Relaxed structures: F-43m CdTe(110) on P-43m Cu3TaTe4(110)

3 cells of CdTe(110) on 2 of Cu3TaTe4(110), with [1-1-2] along [1-10]; the film is strained by +4.5% and +4.5% in the plane and −3.5% along its normal. The learned potential PET-MAD placed the film on the substrate, for up to three pairs of terminations. DFT then relaxed up to 6 Å on each side of the interface, with the rest of the substrate held and the rest of the film rigid, and the same atoms of each slab alone.

The interface (30 Cd, 36 Cu, 12 Ta and 78 Te atoms), relaxed in r2SCAN+rVV10:
156
Lattice="0 8.3542 0 -11.8146 0 0 0 0 60.48" pbc="T T F"
Te -7.308 0.056 6.666
Te -1.401 0.056 6.666
Cu -8.679 2.038 7.199
Cu -2.771 2.038 7.199
Te -10.354 6.197 8.799
Te -4.447 6.197 8.799
Te -10.433 2.213 8.941
Te -4.526 2.213 8.941
Cu -11.803 8.347 8.858
Ta -8.859 8.34 8.858
Cu -5.896 8.347 8.858
Ta -2.951 8.34 8.858
Te -7.334 4.18 10.882
Te -1.426 4.18 10.882
Cu -8.896 6.252 10.938
Cu -2.989 6.252 10.938
Cu -8.839 2.077 10.976
Cu -2.931 2.077 10.976
Te -7.327 8.332 11.03
Te -1.42 8.332 11.03
Te -10.391 2.014 13.044
Te -4.484 2.014 13.044
Ta -8.861 4.177 13.044
Cu -5.907 4.177 13.044
Ta -2.954 4.177 13.044
Cu 0 4.177 13.044
Te -10.391 6.341 13.044
Te -4.484 6.341 13.044
Te -7.331 0 15.058
Te -1.424 0 15.058
Cu -8.861 2.089 15.133
Cu -2.954 2.089 15.133
Cu -8.861 6.266 15.133
Cu -2.954 6.266 15.133
Te -7.331 4.177 15.208
Te -1.424 4.177 15.208
Ta -8.861 0 17.221
Cu -5.907 0 17.221
Ta -2.954 0 17.221
Cu 0 0 17.221
Te -10.391 2.163 17.221
Te -4.484 2.163 17.221
Te -10.391 6.191 17.221
Te -4.484 6.191 17.221
Te -7.331 4.177 19.235
Te -1.424 4.177 19.235
Cu -8.861 2.089 19.31
Cu -2.954 2.089 19.31
Cu -8.861 6.266 19.31
Cu -2.954 6.266 19.31
Te -7.331 0 19.385
Te -1.424 0 19.385
Te -10.391 2.014 21.399
Te -4.484 2.014 21.399
Ta -8.861 4.177 21.399
Cu -5.907 4.177 21.399
Ta -2.954 4.177 21.399
Cu 0 4.177 21.399
Te -10.391 6.341 21.399
Te -4.484 6.341 21.399
Te -7.331 0 23.412
Te -1.424 0 23.412
Cu -8.861 2.089 23.487
Cu -2.954 2.089 23.487
Cu -8.861 6.266 23.487
Cu -2.954 6.266 23.487
Te -7.331 4.177 23.562
Te -1.424 4.177 23.562
Ta -8.861 0 25.576
Cu -5.907 0 25.576
Ta -2.954 0 25.576
Cu 0 0 25.576
Te -10.391 2.163 25.576
Te -4.484 2.163 25.576
Te -10.391 6.191 25.576
Te -4.484 6.191 25.576
Te -1.379 4.013 27.45
Te -7.327 4.302 27.51
Cu -2.781 6.19 27.57
Te -7.344 0.012 27.749
Cu -3.022 2.017 27.659
Cu -8.78 2.167 27.652
Cu -8.947 6.298 27.687
Te -1.393 8.353 27.728
Cu -11.703 3.911 29.499
Ta -2.878 4.03 29.643
Cu -5.771 4.454 29.62
Te -4.644 2.117 29.684
Te -10.569 6.248 29.749
Ta -8.685 4.397 29.804
Te -4.044 6.416 29.805
Te -9.914 2.029 30.012
Te -7.068 5.486 31.575
Cu -10.728 3.954 31.683
Cu -2.524 5.789 31.737
Te -1.487 3.486 31.857
Te -5.886 1.361 33.402
Te -1.934 7.297 33.648
Cd -3.128 1.596 33.8
Cd -6.86 3.925 33.911
Te -9.818 4.324 33.97
Cd -11.065 6.784 34.285
Cd -6.722 0.143 35.793
Te -9.708 0.219 35.937
Te -1.989 3.033 35.947
Te -5.843 5.719 35.887
Cd -2.983 5.764 35.858
Cd -10.963 2.799 36.014
Cd -2.945 1.496 38.13
Te -5.847 1.565 38.13
Cd -6.883 4.281 38.13
Te -9.786 4.35 38.13
Cd -10.821 7.065 38.13
Te -1.909 7.135 38.13
Cd -6.883 0.104 40.357
Te -9.786 0.173 40.356
Cd -10.821 2.888 40.357
Te -1.909 2.958 40.356
Te -5.847 5.742 40.356
Cd -2.945 5.673 40.357
Cd -2.945 1.496 42.583
Te -5.847 1.565 42.583
Cd -6.883 4.281 42.583
Te -9.786 4.35 42.583
Cd -10.821 7.065 42.583
Te -1.909 7.135 42.583
Cd -6.883 0.104 44.809
Te -9.786 0.173 44.809
Cd -10.821 2.888 44.809
Te -1.909 2.958 44.809
Te -5.847 5.742 44.809
Cd -2.945 5.673 44.809
Cd -2.945 1.496 47.036
Te -5.847 1.565 47.036
Cd -6.883 4.281 47.036
Te -9.786 4.35 47.036
Cd -10.821 7.065 47.036
Te -1.909 7.135 47.036
Cd -6.883 0.104 49.262
Te -9.786 0.173 49.262
Cd -10.821 2.888 49.262
Te -1.909 2.958 49.262
Te -5.847 5.742 49.262
Cd -2.945 5.673 49.262
Cd -2.943 1.512 51.548
Te -5.841 1.588 51.49
Cd -6.881 4.297 51.548
Te -9.779 4.372 51.49
Cd -10.82 7.082 51.548
Te -1.903 7.157 51.49
Cd -11.119 2.491 53.087
Cd -3.243 5.276 53.087
Cd -7.181 8.06 53.087
Te -9.864 0.086 53.831
Te -1.987 2.87 53.831
Te -5.926 5.655 53.831

The strained slab of F-43m CdTe(110) alone (30 Cd and 30 Te atoms), relaxed in r2SCAN+rVV10:
60
Lattice="0 8.3542 0 -11.8146 0 0 0 0 33.6" pbc="T T F"
Te -5.898 1.484 6.672
Te -9.837 4.273 6.67
Te -1.961 7.056 6.67
Cd -3.215 1.105 7.415
Cd -7.154 3.887 7.415
Cd -11.092 6.676 7.416
Cd -6.858 0.125 8.947
Cd -10.796 2.912 8.946
Cd -2.919 5.697 8.947
Te -9.756 0.208 9.014
Te -1.88 2.993 9.013
Te -5.819 5.775 9.012
Cd -2.931 1.507 11.229
Te -5.834 1.576 11.228
Cd -6.869 4.291 11.229
Te -9.772 4.361 11.228
Cd -10.807 7.076 11.229
Te -1.896 7.146 11.228
Cd -6.869 0.114 13.455
Te -9.772 0.184 13.455
Cd -10.807 2.899 13.455
Te -1.896 2.968 13.455
Cd -2.931 5.684 13.455
Te -5.834 5.753 13.455
Cd -2.931 1.507 15.682
Te -5.834 1.576 15.681
Cd -6.869 4.291 15.682
Te -9.772 4.361 15.681
Cd -10.807 7.076 15.682
Te -1.896 7.146 15.681
Cd -6.869 0.114 17.908
Te -9.772 0.184 17.908
Cd -10.807 2.899 17.908
Te -1.896 2.968 17.908
Cd -2.931 5.684 17.908
Te -5.834 5.753 17.908
Cd -2.931 1.507 20.135
Te -5.834 1.576 20.134
Cd -6.869 4.291 20.135
Te -9.772 4.361 20.134
Cd -10.807 7.076 20.135
Te -1.896 7.146 20.134
Cd -6.869 0.114 22.361
Te -9.772 0.184 22.361
Cd -10.807 2.899 22.361
Te -1.896 2.968 22.361
Cd -2.931 5.684 22.361
Te -5.834 5.753 22.361
Cd -2.93 1.523 24.647
Te -5.827 1.598 24.588
Cd -6.868 4.308 24.647
Te -9.766 4.383 24.588
Cd -10.806 7.092 24.647
Te -1.889 7.168 24.588
Cd -11.106 2.502 26.186
Cd -3.229 5.286 26.186
Cd -7.168 8.071 26.186
Te -9.85 0.096 26.93
Te -1.974 2.881 26.93
Te -5.912 5.666 26.93
